Relaxed structures from a DFT study of the bcc Mo(110) / about 10 Å of melt-quenched TaN / bcc Mo(110) junction

They can include metastable forms and reference structures, such as a clean host or a free molecule. Learned potentials proposed many of the starting structures, and made any amorphous part.

The stack (Mo120N35Ta35), relaxed in r2SCAN under constraints:
190
Lattice="8.9117 0 0 -4.4559 9.4523 0 0 0 44" pbc="T T F"
Mo 2.228 0 6.5
Mo 6.684 0 6.5
Mo 0 1.575 6.5
Mo 4.456 1.575 6.5
Mo 2.228 3.151 6.5
Mo 6.684 3.151 6.5
Mo 0 4.726 6.5
Mo 4.456 4.726 6.5
Mo -2.228 6.302 6.5
Mo 2.228 6.302 6.5
Mo 0 7.877 6.5
Mo 4.456 7.877 6.5
Mo 0 0 8.728
Mo 4.456 0 8.728
Mo 2.228 1.575 8.728
Mo 6.684 1.575 8.728
Mo 0 3.151 8.728
Mo 4.456 3.151 8.728
Mo -2.228 4.726 8.728
Mo 2.228 4.726 8.728
Mo 0 6.302 8.728
Mo 4.456 6.302 8.728
Mo -2.228 7.877 8.728
Mo 2.228 7.877 8.728
Mo 0.007 4.711 10.944
Mo 2.234 6.301 10.948
Mo -0.015 7.886 10.945
Mo 6.68 0.001 10.968
Mo -0.008 1.566 10.966
Mo 4.454 1.577 10.958
Mo 2.238 3.138 10.964
Mo 6.684 3.144 10.962
Mo 4.461 4.727 10.959
Mo -2.224 6.302 10.958
Mo 4.468 7.877 10.955
Mo -2.239 9.45 10.973
Mo 2.239 4.732 13.137
Mo 2.249 7.902 13.121
Mo 4.426 0.02 13.186
Mo 2.21 1.571 13.213
Mo 6.673 1.557 13.212
Mo -0.003 3.134 13.191
Mo 4.485 3.154 13.216
Mo -2.214 4.707 13.159
Mo -0.007 6.307 13.16
Mo 4.494 6.292 13.207
Mo -2.251 7.881 13.221
Mo 4.456 9.431 13.225
Mo 2.223 6.27 15.223
Mo -0.062 4.746 15.314
Mo 0.055 7.94 15.258
Mo 4.389 1.535 15.435
Mo 0.015 1.607 15.403
Mo 2.317 3.229 15.42
Mo 4.588 4.718 15.388
Mo 2.185 9.367 15.436
Mo 6.66 3.009 15.497
Mo -2.159 6.249 15.473
Mo 4.34 7.829 15.517
Mo -2.293 9.386 15.598
N 1.448 5.038 16.697
N -1.376 7.856 16.81
N -0.999 2.346 17.301
Ta 0.016 0.253 17.735
Ta 0.913 3.213 17.696
Ta 3.174 5.67 17.738
Ta 0.204 6.604 17.702
N 3.876 7.677 17.673
Ta 4.119 2.924 17.763
Ta -1.963 4.355 17.802
N 1.003 8.761 17.765
Ta -2.98 7.176 17.979
Ta 6.297 1.248 18.051
Ta 3.544 0.072 18.221
N 5.042 4.922 18.202
N 2.591 3.845 18.913
N -0.15 4.649 18.922
N 0.63 1.545 19.255
Ta 2.414 7.992 19.272
N 0.646 7.076 19.792
N 3.379 6.278 19.995
N 6.707 1.505 20.13
N -2.985 7.082 20.077
N 3.019 0.204 20.195
Ta -0.698 2.912 20.243
Ta 1.573 5.211 20.162
Ta 5.046 5.166 20.206
Ta -1.154 6.16 20.173
Ta 2.27 2.311 20.279
Ta -3.585 9.124 20.499
Ta 4.822 1.403 20.794
N 3.279 8.68 21.008
N 4.804 3.438 21.165
N -0.922 6.793 22.115
N 3.042 1.933 22.199
N -0.98 2.783 22.231
N 1.798 5.825 22.203
Ta 3.66 7.111 22.244
N 0.686 9.411 22.224
Ta 7.246 0.774 22.337
Ta -1.49 9.026 22.292
Ta -0.082 4.754 22.547
Ta 3.071 4.142 22.622
N -3.432 8.094 22.553
N 4.821 5.454 22.68
Ta 5.97 3.551 22.895
Ta 1.065 1.659 23.012
Ta 0.763 7.51 23.223
Ta -2.398 6.647 23.578
Ta 4.396 1.341 23.816
N 1.188 3.631 23.824
N 2.739 8.093 23.769
N -0.338 0.861 24.234
N 6.344 1.889 24.17
N 4.217 3.37 24.232
N -1.587 4.694 24.192
N 2.471 0.478 24.271
Ta 6.761 0.211 25.239
Ta -3.547 8.799 25.216
Ta -0.813 2.752 25.338
Ta 0.126 5.494 25.313
N 4.97 6.815 25.346
Ta -0.7 8.456 25.336
Ta 5.142 4.795 25.424
Ta 2.486 3.555 25.478
Ta 2.759 6.76 25.47
N 1.112 2.188 26.351
N 1.303 8.297 26.442
N 6.409 3.551 26.475
N -1.047 6.718 26.489
Mo 0.467 0.574 27.643
Mo 4.889 6.783 27.624
Mo 4.942 0.405 27.743
Mo 0.502 3.652 27.741
Mo -1.741 5.131 27.671
Mo 2.694 5.145 27.698
Mo 2.746 1.932 27.766
Mo 7.044 2.042 27.751
Mo 4.825 3.535 27.832
Mo 0.587 6.81 27.775
Mo -1.88 8.239 27.754
Mo 2.839 8.377 27.842
Mo 4.946 5.159 29.943
Mo 2.685 0.444 29.971
Mo 7.169 0.428 30.006
Mo 0.461 2.011 29.969
Mo 4.937 2.001 29.998
Mo 2.669 3.585 29.968
Mo 7.168 3.586 30.006
Mo 0.474 5.185 29.993
Mo -1.747 6.736 29.976
Mo 2.736 6.727 29.977
Mo 0.472 8.329 29.976
Mo 4.953 8.305 29.99
Mo 0.483 0.437 32.214
Mo 4.931 0.436 32.218
Mo 2.705 2.009 32.202
Mo 7.17 2.016 32.218
Mo 0.484 3.586 32.208
Mo 4.93 3.59 32.201
Mo -1.755 5.166 32.208
Mo 2.722 5.162 32.207
Mo 0.486 6.732 32.208
Mo 4.945 6.738 32.207
Mo -1.742 8.313 32.21
Mo 2.709 8.31 32.203
Mo 2.71 0.436 34.438
Mo 7.166 0.436 34.438
Mo 0.482 2.011 34.438
Mo 4.938 2.011 34.438
Mo 2.71 3.587 34.438
Mo 7.166 3.587 34.438
Mo 0.482 5.162 34.438
Mo 4.938 5.162 34.438
Mo -1.746 6.737 34.438
Mo 2.71 6.737 34.438
Mo 0.482 8.313 34.438
Mo 4.938 8.313 34.438
Mo 0.482 0.436 36.666
Mo 4.938 0.436 36.666
Mo 2.71 2.011 36.666
Mo 7.166 2.011 36.666
Mo 0.482 3.587 36.666
Mo 4.938 3.587 36.666
Mo -1.746 5.162 36.666
Mo 2.71 5.162 36.666
Mo 0.482 6.737 36.666
Mo 4.938 6.737 36.666
Mo -1.746 8.313 36.666
Mo 2.71 8.313 36.666

The stack (Mo120N35Ta35), relaxed in r2SCAN under constraints:
190
Lattice="8.9117 0 0 -4.4559 9.4523 0 0 0 44" pbc="T T F"
Mo 2.228 0 6.5
Mo 6.684 0 6.5
Mo 0 1.575 6.5
Mo 4.456 1.575 6.5
Mo 2.228 3.151 6.5
Mo 6.684 3.151 6.5
Mo 0 4.726 6.5
Mo 4.456 4.726 6.5
Mo -2.228 6.302 6.5
Mo 2.228 6.302 6.5
Mo 0 7.877 6.5
Mo 4.456 7.877 6.5
Mo 0 0 8.728
Mo 4.456 0 8.728
Mo 2.228 1.575 8.728
Mo 6.684 1.575 8.728
Mo 0 3.151 8.728
Mo 4.456 3.151 8.728
Mo -2.228 4.726 8.728
Mo 2.228 4.726 8.728
Mo 0 6.302 8.728
Mo 4.456 6.302 8.728
Mo -2.228 7.877 8.728
Mo 2.228 7.877 8.728
Mo 2.227 0.004 10.947
Mo 4.458 1.58 10.94
Mo 0.004 7.869 10.95
Mo 4.464 7.88 10.949
Mo 2.231 9.451 10.948
Mo -0.001 1.577 10.963
Mo 2.217 3.149 10.976
Mo 6.693 3.153 10.974
Mo -0.007 4.715 10.968
Mo 4.451 4.729 10.965
Mo -2.225 6.295 10.963
Mo 2.224 6.297 10.966
Mo 4.457 0.005 13.128
Mo 2.257 7.867 13.138
Mo 8.91 -0.001 13.168
Mo 2.207 1.584 13.187
Mo 6.707 1.588 13.185
Mo 4.452 3.158 13.183
Mo -2.214 4.722 13.232
Mo 2.169 4.705 13.213
Mo -0.01 6.265 13.21
Mo 4.462 6.308 13.188
Mo -2.225 7.868 13.156
Mo -0.005 3.137 13.273
Mo 0.125 7.906 15.229
Mo 4.476 1.607 15.282
Mo 4.304 4.755 15.266
Mo -2.284 9.345 15.344
Mo 6.692 0.062 15.358
Mo 4.402 7.891 15.427
Mo -0.001 1.547 15.514
Mo 6.712 3.199 15.547
Mo -2.219 6.309 15.544
Mo 2.214 6.312 15.464
Mo 2.198 3.035 15.563
Mo 0.061 4.669 15.582
N 5.729 4.788 16.743
N -1.407 7.955 16.666
Ta 4.168 0.152 17.462
Ta 4.44 3.255 17.592
Ta -0.15 6.595 17.636
Ta 2.272 8.057 17.635
Ta 4.623 6.322 17.705
Ta 6.593 1.427 17.884
Ta -3.332 9.191 17.908
N 0.137 4.562 18.039
Ta 2.169 4.825 17.962
Ta 0.144 2.485 18.232
Ta -1.94 4.527 18.331
N 8.275 0.372 18.711
N 4.736 1.722 18.974
N 3.012 6.589 19.021
N -1.547 9.286 19.1
N -3.504 7.51 19.156
N 3.295 3.736 19.312
N 7.204 2.756 19.618
Ta 2.563 1.883 19.66
Ta -1.637 7.26 19.891
Ta 1.356 6.715 20.229
Ta 4.852 0.037 20.265
Ta 5.151 3.512 20.346
N -2.043 5.186 20.334
N 0.717 2.388 20.355
Ta 7.686 0.897 20.666
Ta 4.185 7.414 20.706
N 2.248 8.496 20.949
Ta -0.598 3.846 21.079
N 4.376 5.4 21.156
N 2.932 0.868 21.384
N 1.09 5.105 21.391
N -0.228 7.719 21.477
N -4.084 9.201 21.581
N 5.75 1.396 21.704
Ta -2.27 8.557 22.338
Ta 0.976 1.66 22.359
Ta 6.058 5.608 22.356
Ta 2.988 5.117 22.659
N 2.388 3.22 22.838
Ta 3.918 1.924 22.856
Ta 0.068 6.069 22.918
Ta 1.23 8.717 22.894
N -1.215 4.401 23.126
Ta 7.062 2.295 23.226
N 2.161 6.898 23.535
N -1.802 6.92 23.62
N -0.558 9.438 23.74
N 4.755 5.453 23.843
N 0.065 2.268 24.061
N 6.7 0.508 24.226
N 5.274 2.818 24.235
Ta 1.868 2.978 24.914
Ta 1.887 0.267 24.997
Ta -0.601 7.715 25.141
Ta -0.723 4.131 25.212
Ta 5.527 6.926 25.16
Ta 1.693 5.681 25.284
Ta 5.066 1.162 25.432
Ta 4.327 4.264 25.443
Ta 2.642 8.355 25.403
N 4.635 8.756 25.409
N 3.581 6.339 25.993
N 3.517 0.053 26.235
N -1.539 5.855 26.237
N 3.262 2.678 26.444
N 0.99 7.302 26.431
N 7.537 2.678 26.465
Mo 4.695 8.932 27.591
Mo 2.402 1.074 27.701
Mo 6.862 1.145 27.684
Mo 6.769 4.232 27.676
Mo 0.15 5.776 27.69
Mo 0.209 2.674 27.766
Mo 2.359 4.106 27.757
Mo 4.583 5.782 27.803
Mo -2.146 7.234 27.754
Mo 0.272 8.855 27.798
Mo 4.675 2.654 27.92
Mo 2.477 7.246 27.896
Mo 0.208 1.038 29.929
Mo 4.673 1.021 29.993
Mo 2.445 2.614 30.026
Mo 6.913 2.611 30.015
Mo 0.17 4.186 29.95
Mo 4.646 4.201 30.028
Mo -2.022 5.776 29.986
Mo 2.412 5.75 30.028
Mo 0.207 7.336 29.991
Mo 4.674 7.365 29.995
Mo -2.017 8.927 29.966
Mo 2.47 8.92 29.984
Mo 2.44 1.035 32.208
Mo 6.914 1.036 32.218
Mo 0.223 2.604 32.217
Mo 4.678 2.612 32.236
Mo 2.43 4.186 32.224
Mo 6.898 4.187 32.218
Mo 0.208 5.761 32.232
Mo 4.678 5.775 32.227
Mo -2.008 7.342 32.218
Mo 2.447 7.342 32.213
Mo 0.226 8.914 32.224
Mo 4.682 8.92 32.217
Mo 0.219 1.037 34.45
Mo 4.674 1.037 34.45
Mo 2.446 2.612 34.45
Mo 6.902 2.612 34.45
Mo 0.219 4.188 34.45
Mo 4.674 4.188 34.45
Mo -2.009 5.763 34.45
Mo 2.446 5.763 34.45
Mo 0.219 7.338 34.45
Mo 4.674 7.338 34.45
Mo -2.009 8.914 34.45
Mo 2.446 8.914 34.45
Mo 2.446 1.037 36.678
Mo 6.902 1.037 36.678
Mo 0.219 2.612 36.678
Mo 4.674 2.612 36.678
Mo 2.446 4.188 36.678
Mo 6.902 4.188 36.678
Mo 0.219 5.763 36.678
Mo 4.674 5.763 36.678
Mo -2.009 7.338 36.678
Mo 2.446 7.338 36.678
Mo 0.219 8.914 36.678
Mo 4.674 8.914 36.678

The stack (Mo120N35Ta35), relaxed in r2SCAN under constraints:
190
Lattice="8.9117 0 0 -4.4559 9.4523 0 0 0 44" pbc="T T F"
Mo 2.228 0 6.5
Mo 6.684 0 6.5
Mo 0 1.575 6.5
Mo 4.456 1.575 6.5
Mo 2.228 3.151 6.5
Mo 6.684 3.151 6.5
Mo 0 4.726 6.5
Mo 4.456 4.726 6.5
Mo -2.228 6.302 6.5
Mo 2.228 6.302 6.5
Mo 0 7.877 6.5
Mo 4.456 7.877 6.5
Mo 0 0 8.728
Mo 4.456 0 8.728
Mo 2.228 1.575 8.728
Mo 6.684 1.575 8.728
Mo 0 3.151 8.728
Mo 4.456 3.151 8.728
Mo -2.228 4.726 8.728
Mo 2.228 4.726 8.728
Mo 0 6.302 8.728
Mo 4.456 6.302 8.728
Mo -2.228 7.877 8.728
Mo 2.228 7.877 8.728
Mo 0.003 1.584 10.949
Mo 4.456 1.579 10.941
Mo 2.227 3.156 10.946
Mo -2.222 9.45 10.948
Mo 6.689 0 10.951
Mo 6.682 3.155 10.964
Mo -0.015 4.738 10.962
Mo 4.467 4.729 10.969
Mo -2.242 6.301 10.97
Mo 2.234 6.303 10.962
Mo -0.002 7.874 10.975
Mo 4.461 7.872 10.959
Mo 2.262 1.581 13.143
Mo 6.663 1.583 13.147
Mo -4.44 9.426 13.139
Mo 0.004 3.162 13.176
Mo 4.469 3.159 13.203
Mo -2.222 4.735 13.247
Mo 2.228 4.739 13.175
Mo -0.012 6.3 13.184
Mo 4.458 6.276 13.25
Mo -2.223 7.842 13.245
Mo 2.251 7.871 13.203
Mo 0.014 9.429 13.156
Mo -0.082 1.584 15.241
Mo 2.222 0.092 15.323
Mo 4.626 1.575 15.393
Mo 2.265 3.179 15.419
Mo 0.001 4.722 15.427
Mo 2.114 6.265 15.373
Mo 2.354 9.388 15.392
Mo 6.694 3.162 15.491
Mo 4.495 4.782 15.505
Mo 4.506 7.781 15.526
Mo 0.048 7.955 15.518
Mo -2.128 6.346 15.566
N 3.823 0.129 16.641
N 1.489 1.656 16.633
N 3.636 6.32 16.798
N 5.127 2.613 17.195
Ta 0.4 0.084 17.535
Ta 0.216 3.083 17.689
Ta 6.552 1.282 17.837
Ta 3.193 1.827 17.774
Ta 2.361 7.853 17.781
Ta 2.59 4.804 17.881
Ta -0.017 5.977 17.861
Ta 6.287 4.202 18.046
Ta -1.472 8.381 18.043
N -2.055 6.279 18.093
Ta 4.92 6.763 18.423
N -0.563 1.428 18.775
N 2.04 3.086 18.893
N 1.634 6.306 19.093
N -0.716 4.366 19.154
N 4.213 4.953 19.21
N 3.97 0.158 19.377
N -3.198 8.486 19.353
N 1.975 9.171 19.362
N 6.101 2.589 19.556
Ta 3.943 9.179 20.182
Ta -1.658 5.944 20.256
Ta 0.544 7.785 20.264
Ta -0.888 2.662 20.424
N 0.855 1.392 20.747
Ta 2.536 0.237 20.786
Ta 5.11 3.897 20.756
Ta 2.911 6.081 20.768
Ta 5.456 0.997 20.915
Ta 1.961 3.246 20.926
N 3.692 2.098 21.026
N -1.344 7.678 21.527
N 6.673 4.681 21.787
N 7.407 1.002 21.898
N 0.195 3.463 22.028
N 3.363 4.345 21.995
N 4.408 6.821 22.091
N 1.361 6.957 22.13
Ta -0.003 5.456 22.49
Ta 2.936 8.328 22.713
Ta 0.522 1.288 22.805
Ta -2.912 7.78 22.886
Ta 7.041 2.979 23.033
Ta -0.058 8.694 23.047
Ta 3.54 2.267 23.141
Ta 4.261 5.324 23.559
N 5.072 3.36 24.051
N -4.148 9.094 24.096
N 1.606 9.022 24.207
N 1.621 2.295 24.34
N -0.803 4.414 24.379
N 5.94 6.165 24.408
N 3.051 6.478 24.545
Ta 5.675 1.4 25.035
Ta 1.438 4.532 25.133
Ta 2.226 0.366 25.194
Ta -1.223 6.856 25.268
Ta -0.33 2.408 25.429
Ta 6.276 4.284 25.488
Ta 1.716 7.544 25.533
Ta 4.767 7.54 25.511
N 0.531 5.985 26.325
N 7.341 1.055 26.397
N -0.931 8.744 26.405
N 2.827 4.231 26.461
N 5.114 2.715 26.563
Mo 4.214 1.006 27.452
Mo 2.008 2.618 27.625
Mo -0.242 4.296 27.67
Mo 2.15 9.037 27.727
Mo -0.003 0.982 27.776
Mo 6.683 2.564 27.845
Mo 4.351 4.143 27.781
Mo 2.103 5.722 27.829
Mo -0.155 7.383 27.83
Mo -2.498 8.794 27.817
Mo -2.478 5.765 27.855
Mo 4.198 7.309 28.002
Mo 2.128 1.042 29.968
Mo 6.556 1.044 30.01
Mo -0.104 2.622 29.983
Mo 4.321 2.611 29.973
Mo 2.072 4.179 29.972
Mo 6.555 4.204 30.038
Mo -0.144 5.759 30.036
Mo -0.124 8.954 29.995
Mo 4.294 5.749 30.101
Mo -2.357 7.344 30.053
Mo 2.031 7.35 30.083
Mo 4.297 8.93 30.082
Mo -0.126 1.038 32.244
Mo 4.327 1.034 32.249
Mo 2.097 2.606 32.238
Mo 6.554 2.604 32.241
Mo -0.126 4.185 32.247
Mo 4.309 4.18 32.241
Mo -2.349 8.918 32.244
Mo -2.36 5.761 32.271
Mo 2.083 5.754 32.263
Mo -0.147 7.337 32.269
Mo 4.329 7.338 32.269
Mo 2.088 8.91 32.265
Mo 2.095 1.039 34.483
Mo 6.551 1.039 34.483
Mo -0.133 2.615 34.483
Mo 4.323 2.615 34.483
Mo 2.095 4.19 34.483
Mo 6.551 4.19 34.483
Mo -0.133 5.765 34.483
Mo 4.323 5.765 34.483
Mo -2.361 7.341 34.483
Mo 2.095 7.341 34.483
Mo -0.133 8.916 34.483
Mo 4.323 8.916 34.483
Mo -0.133 1.039 36.711
Mo 4.323 1.039 36.711
Mo 2.095 2.615 36.711
Mo 6.551 2.615 36.711
Mo -0.133 4.19 36.711
Mo 4.323 4.19 36.711
Mo -2.361 5.765 36.711
Mo 2.095 5.765 36.711
Mo -0.133 7.341 36.711
Mo 4.323 7.341 36.711
Mo -2.361 8.916 36.711
Mo 2.095 8.916 36.711

One of the parted halves (Mo60), relaxed in r2SCAN with the first 24 atoms held:
60
Lattice="8.9117 0 0 -4.4559 9.4523 0 0 0 44" pbc="T T F"
Mo 2.228 0 6.5
Mo 6.684 0 6.5
Mo 0 1.575 6.5
Mo 4.456 1.575 6.5
Mo 2.228 3.151 6.5
Mo 6.684 3.151 6.5
Mo 0 4.726 6.5
Mo 4.456 4.726 6.5
Mo -2.228 6.302 6.5
Mo 2.228 6.302 6.5
Mo 0 7.877 6.5
Mo 4.456 7.877 6.5
Mo 0 0 8.728
Mo 4.456 0 8.728
Mo 2.228 1.575 8.728
Mo 6.684 1.575 8.728
Mo 0 3.151 8.728
Mo 4.456 3.151 8.728
Mo -2.228 4.726 8.728
Mo 2.228 4.726 8.728
Mo 0 6.302 8.728
Mo 4.456 6.302 8.728
Mo -2.228 7.877 8.728
Mo 2.228 7.877 8.728
Mo 2.228 0 10.959
Mo 6.683 0 10.959
Mo 0 1.576 10.959
Mo 4.456 1.577 10.959
Mo 2.227 3.15 10.959
Mo 6.684 3.15 10.959
Mo 0 4.728 10.959
Mo 4.455 4.727 10.959
Mo -2.228 6.301 10.959
Mo 2.228 6.301 10.959
Mo 0 7.878 10.959
Mo 4.456 7.878 10.959
Mo 0 0.001 13.199
Mo 4.456 0.001 13.2
Mo 2.228 1.576 13.199
Mo 6.684 1.576 13.2
Mo 0 3.152 13.2
Mo 4.456 3.151 13.2
Mo -2.228 4.726 13.199
Mo 2.228 4.727 13.2
Mo -0.001 6.303 13.2
Mo 4.455 6.302 13.2
Mo -2.228 7.878 13.2
Mo 2.228 7.878 13.2
Mo 2.228 0 15.325
Mo 6.683 0 15.325
Mo -0.001 1.577 15.324
Mo 4.456 1.575 15.324
Mo 2.227 3.152 15.325
Mo 6.683 3.15 15.325
Mo -0.001 4.727 15.324
Mo 4.453 4.728 15.324
Mo -2.229 6.303 15.325
Mo 2.226 6.303 15.326
Mo 0 7.878 15.325
Mo 4.455 7.878 15.325

One of the parted halves (Mo60N35Ta35), relaxed in r2SCAN with the first 24 atoms held:
130
Lattice="8.9117 0 0 -4.4559 9.4523 0 0 0 44" pbc="T T F"
Mo 2.71 0.436 34.438
Mo 7.166 0.436 34.438
Mo 0.482 2.011 34.438
Mo 4.938 2.011 34.438
Mo 2.71 3.587 34.438
Mo 7.166 3.587 34.438
Mo 0.482 5.162 34.438
Mo 4.938 5.162 34.438
Mo -1.746 6.737 34.438
Mo 2.71 6.737 34.438
Mo 0.482 8.313 34.438
Mo 4.938 8.313 34.438
Mo 0.482 0.436 36.666
Mo 4.938 0.436 36.666
Mo 2.71 2.011 36.666
Mo 7.166 2.011 36.666
Mo 0.482 3.587 36.666
Mo 4.938 3.587 36.666
Mo -1.746 5.162 36.666
Mo 2.71 5.162 36.666
Mo 0.482 6.737 36.666
Mo 4.938 6.737 36.666
Mo -1.746 8.313 36.666
Mo 2.71 8.313 36.666
N 1.507 5.207 16.437
N -1.259 7.715 17.146
N -0.754 2.211 17.222
N 4.053 7.636 17.237
Ta 0.898 3.529 17.258
Ta 3.269 5.735 17.317
N 5.151 4.912 17.504
Ta 0.075 6.291 17.616
Ta 0.132 0.239 17.699
Ta 6.993 4.039 17.858
Ta -2.939 6.938 17.871
Ta 4.186 2.804 18.035
N 1.177 8.938 18.081
Ta -0.722 9.39 18.215
Ta 6.52 1.308 18.258
N 2.337 3.516 18.638
N -0.085 4.357 18.898
Ta 2.666 7.905 18.924
N 3.332 5.933 19.34
N 0.593 1.096 19.39
N 0.653 6.711 19.515
Ta 4.967 4.779 19.831
N -2.966 6.77 19.874
Ta 1.679 4.978 20.013
Ta 2.271 2.032 20.129
N -1.257 9.427 20.096
N 6.851 1.299 20.248
Ta -1.126 5.848 20.176
Ta -0.533 2.709 20.267
Ta -3.59 8.754 20.41
Ta 4.909 1.534 20.782
N 3.358 8.259 20.907
N 5.105 3.499 21.317
N 3.133 1.849 22.042
N -0.8 6.674 22.014
N 1.985 5.772 22.083
N 0.756 9.338 22.132
N -0.855 2.628 22.24
Ta -1.383 8.938 22.151
Ta 7.251 0.573 22.27
Ta 3.834 6.985 22.431
N -3.251 7.906 22.438
Ta 3.302 4.069 22.496
Ta 0.156 4.634 22.512
Ta 1.142 1.553 22.96
Ta 6.199 3.48 22.987
N 4.996 5.326 23.143
Ta 0.872 7.401 23.162
Ta -2.212 6.535 23.537
N 1.492 3.467 23.599
Ta 4.448 1.257 23.736
N 2.805 8.1 23.745
N 6.404 1.808 24.144
N 2.521 0.401 24.177
N -0.246 0.81 24.244
N 4.206 3.221 24.231
N -1.274 4.57 24.164
Ta 6.809 0.178 25.227
Ta 5.013 4.812 25.348
Ta 0.171 5.517 25.337
Ta -0.663 8.43 25.278
Ta -3.503 8.781 25.258
Ta -0.751 2.714 25.369
Ta 2.447 3.563 25.45
N 4.965 6.842 25.427
Ta 2.74 6.794 25.53
N 1.121 2.177 26.345
N 6.375 3.603 26.401
N -1.044 6.715 26.476
N 1.316 8.295 26.453
Mo -1.748 5.115 27.636
Mo 4.897 6.779 27.631
Mo 4.932 0.395 27.725
Mo 0.466 0.566 27.656
Mo 7.02 2.045 27.718
Mo 2.698 5.145 27.726
Mo -1.861 8.244 27.743
Mo 2.737 1.942 27.759
Mo 4.826 3.53 27.827
Mo 0.496 3.652 27.75
Mo 0.579 6.81 27.799
Mo 2.833 8.38 27.871
Mo 4.952 5.154 29.947
Mo 2.686 0.445 29.968
Mo 7.166 0.438 30.004
Mo 0.454 2.016 29.972
Mo 4.93 2.006 29.983
Mo 2.667 3.582 29.971
Mo 7.166 3.59 29.991
Mo 0.469 5.186 29.998
Mo -1.748 6.737 29.971
Mo 2.739 6.723 29.985
Mo 0.472 8.336 29.982
Mo 4.959 8.308 29.996
Mo 0.482 0.436 32.212
Mo 4.931 0.436 32.218
Mo 2.706 2.009 32.199
Mo 7.166 2.017 32.215
Mo 0.48 3.584 32.208
Mo 4.931 3.59 32.198
Mo -1.756 5.166 32.208
Mo 2.723 5.16 32.208
Mo 0.485 6.731 32.21
Mo 4.944 6.738 32.207
Mo -1.742 8.314 32.21
Mo 2.709 8.312 32.208

One of the parted halves (Mo60N), relaxed in r2SCAN with the first 24 atoms held:
61
Lattice="8.9117 0 0 -4.4559 9.4523 0 0 0 44" pbc="T T F"
Mo 2.228 0 6.5
Mo 6.684 0 6.5
Mo 0 1.575 6.5
Mo 4.456 1.575 6.5
Mo 2.228 3.151 6.5
Mo 6.684 3.151 6.5
Mo 0 4.726 6.5
Mo 4.456 4.726 6.5
Mo -2.228 6.302 6.5
Mo 2.228 6.302 6.5
Mo 0 7.877 6.5
Mo 4.456 7.877 6.5
Mo 0 0 8.728
Mo 4.456 0 8.728
Mo 2.228 1.575 8.728
Mo 6.684 1.575 8.728
Mo 0 3.151 8.728
Mo 4.456 3.151 8.728
Mo -2.228 4.726 8.728
Mo 2.228 4.726 8.728
Mo 0 6.302 8.728
Mo 4.456 6.302 8.728
Mo -2.228 7.877 8.728
Mo 2.228 7.877 8.728
Mo 2.233 0.001 10.961
Mo 6.679 -0.001 10.96
Mo -0.001 1.577 10.96
Mo 4.459 1.577 10.954
Mo 2.222 3.15 10.955
Mo 6.69 3.15 10.951
Mo -0.001 4.731 10.964
Mo 4.455 4.72 10.964
Mo -2.234 6.304 10.955
Mo 2.234 6.302 10.951
Mo 0.003 7.873 10.955
Mo 4.456 7.876 10.96
Mo 0.007 0 13.185
Mo 4.46 0.001 13.204
Mo 2.237 1.583 13.211
Mo 6.68 1.587 13.208
Mo -0.005 3.151 13.194
Mo 4.468 3.167 13.17
Mo -2.227 4.73 13.203
Mo 2.228 4.723 13.202
Mo 0.012 6.286 13.172
Mo 4.453 6.302 13.195
Mo -2.219 7.87 13.213
Mo 2.224 7.869 13.209
Mo 6.805 0.002 15.318
Mo -0.01 1.587 15.342
Mo 2.236 3.149 15.3
Mo 6.685 3.157 15.332
Mo 4.46 4.68 15.311
Mo 0.005 4.772 15.313
Mo -2.224 6.307 15.301
Mo 2.226 6.3 15.332
Mo 4.447 7.859 15.346
Mo 2.114 0.004 15.392
Mo 4.454 1.535 15.407
Mo 0.003 7.916 15.407
N -0.585 9.451 16.464
